Relaxed surfaces of Fe2CrGe (Fm-3m)

Miller indices refer to the conventional cell with roughly a = 5.7 Å. A slab's termination, or an adsorbate's site, needn't be the most stable one. Unless it was free, the lattice is the bulk crystal's, which may come from another functional.

A (110) slab (6 Cr, 12 Fe and 6 Ge atoms), relaxed in r2SCAN:
24
Lattice="4.1027 0 0 0 5.7182 0 0 0 24.5367" pbc="T T F"
Fe 0 4.238 7.015
Fe 0 1.34 7.115
Ge 2.051 5.716 7.065
Cr 2.051 2.947 7.193
Cr 0 0.041 9.115
Fe 2.051 1.378 9.222
Ge 0 2.868 9.216
Fe 2.051 4.256 9.161
Fe 0 1.407 11.235
Cr 2.051 2.939 11.245
Fe 0 4.286 11.233
Ge 2.051 0.021 11.254
Cr 0 0.08 13.292
Fe 2.051 1.427 13.304
Ge 0 2.881 13.283
Fe 2.051 4.267 13.303
Ge 2.051 0.009 15.321
Fe 0 4.238 15.314
Fe 0 1.398 15.376
Cr 2.051 2.901 15.421
Cr 0 0.089 17.343
Fe 2.051 4.199 17.422
Fe 2.051 1.379 17.522
Ge 0 2.857 17.472

A (331) slab (16 Cr, 32 Fe and 16 Ge atoms), relaxed in r2SCAN with the first 24 atoms held:
64
Lattice="4.1027 0 0 0 17.6385 0 0 0 24.5959" pbc="T T F"
Fe 0 8.271 10.465
Fe 2.051 17.09 10.465
Ge 0 0.875 10.806
Ge 2.051 9.694 10.806
Fe 2.051 2.232 11.13
Fe 0 11.051 11.13
Cr 0 3.711 11.484
Cr 2.051 12.53 11.484
Fe 2.051 5.013 11.795
Fe 0 13.832 11.795
Ge 0 6.437 12.136
Ge 2.051 15.256 12.136
Fe 2.051 7.793 12.46
Fe 0 16.613 12.46
Cr 2.051 0.453 12.814
Cr 0 9.272 12.814
Fe 0 1.755 13.125
Fe 2.051 10.574 13.125
Ge 2.051 3.179 13.466
Ge 0 11.998 13.466
Fe 0 4.536 13.79
Fe 2.051 13.355 13.79
Cr 2.051 6.014 14.144
Cr 0 14.833 14.144
Cr 0 4.877 7.123
Cr 2.051 13.696 7.123
Fe 2.051 3.025 7.306
Fe 0 11.844 7.306
Fe 2.051 5.97 7.914
Fe 0 14.79 7.914
Ge 0 7.442 8.007
Ge 2.051 16.261 8.007
Fe 0 0.011 8.33
Fe 2.051 8.83 8.33
Fe 0 2.721 8.827
Fe 2.051 11.54 8.827
Cr 2.051 1.131 8.899
Cr 0 9.95 8.899
Ge 2.051 4.09 9.55
Ge 0 12.91 9.55
Fe 0 5.525 9.721
Fe 2.051 14.344 9.721
Cr 2.051 7.006 10.163
Cr 0 15.825 10.163
Fe 0 7.299 14.396
Fe 2.051 16.118 14.396
Ge 2.051 8.722 14.775
Ge 0 17.541 14.775
Fe 2.051 1.236 15.088
Fe 0 10.055 15.088
Cr 0 2.763 15.611
Cr 2.051 11.582 15.611
Fe 2.051 4.072 15.892
Fe 0 12.891 15.892
Ge 0 5.493 16.14
Ge 2.051 14.312 16.14
Fe 2.051 6.777 16.435
Fe 0 15.596 16.435
Cr 0 8.327 16.712
Cr 2.051 17.146 16.712
Fe 0 0.71 17.24
Fe 2.051 9.529 17.24
Ge 2.051 2.15 17.407
Ge 0 10.969 17.407

A (111) slab (8 Cr, 16 Fe and 8 Ge atoms), relaxed in r2SCAN with the first 12 atoms held:
32
Lattice="4.1027 0 0 0 7.0378 0 0 0 26.8006" pbc="T T F"
Cr 0 2.303 11.36
Cr 2.051 5.822 11.36
Fe 2.051 3.391 12.14
Fe 0 6.909 12.14
Ge 2.051 1.061 12.994
Ge 0 4.58 12.994
Fe 0 2.195 13.807
Fe 2.051 5.714 13.807
Cr 2.051 3.43 14.693
Cr 0 6.949 14.693
Fe 2.051 0.999 15.474
Fe 0 4.518 15.474
Fe 0 0.043 7.189
Fe 2.051 3.562 7.189
Cr 2.051 1.082 8.158
Cr 0 4.601 8.158
Fe 0 2.35 8.629
Fe 2.051 5.869 8.629
Ge 2.051 3.485 9.724
Ge 0 7.004 9.724
Fe 2.051 1.095 10.5
Fe 0 4.614 10.5
Ge 0 2.183 16.346
Ge 2.051 5.702 16.346
Fe 2.051 3.315 17.122
Fe 0 6.834 17.122
Cr 2.051 1.065 18.094
Cr 0 4.584 18.094
Fe 0 2.135 18.934
Fe 2.051 5.654 18.934
Ge 2.051 3.354 19.611
Ge 0 6.873 19.611

A (211) slab (10 Cr, 20 Fe and 10 Ge atoms, net moment 1.3 μB), relaxed in r2SCAN with the first 12 atoms held:
40
Lattice="4.1027 0 0 0 10.0013 0 0 0 26.0085" pbc="T T F"
Fe 2.051 0.703 11.831
Fe 2.051 5.704 11.831
Cr 2.051 3.255 11.906
Ge 2.051 8.224 11.86
Ge 0 1.54 13.033
Fe 0 4.021 13.004
Fe 0 9.021 13.004
Cr 0 6.573 13.079
Fe 2.051 2.338 14.177
Ge 2.051 4.858 14.205
Fe 2.051 7.338 14.177
Cr 2.051 9.89 14.252
Cr 2.051 9.416 6.974
Fe 2.051 2.046 7.21
Ge 2.051 4.6 7.167
Fe 0 5.678 8.025
Fe 0 0.688 8.137
Cr 0 3.284 8.226
Ge 0 8.149 8.328
Cr 2.051 6.604 9.317
Fe 2.051 9.093 9.439
Fe 2.051 4.015 9.529
Ge 2.051 1.555 9.581
Fe 0 2.414 10.637
Fe 0 7.359 10.649
Ge 0 4.918 10.651
Cr 0 9.894 10.716
Ge 0 8.36 15.322
Cr 0 3.398 15.395
Fe 0 0.829 15.542
Fe 0 5.813 15.503
Fe 2.051 9.745 16.711
Ge 2.051 2.24 16.782
Fe 2.051 4.746 16.753
Cr 2.051 7.287 16.878
Fe 0 3.594 17.706
Fe 0 8.527 17.725
Ge 0 5.995 18.02
Cr 0 1.115 18.242
Fe 2.051 9.651 19.097
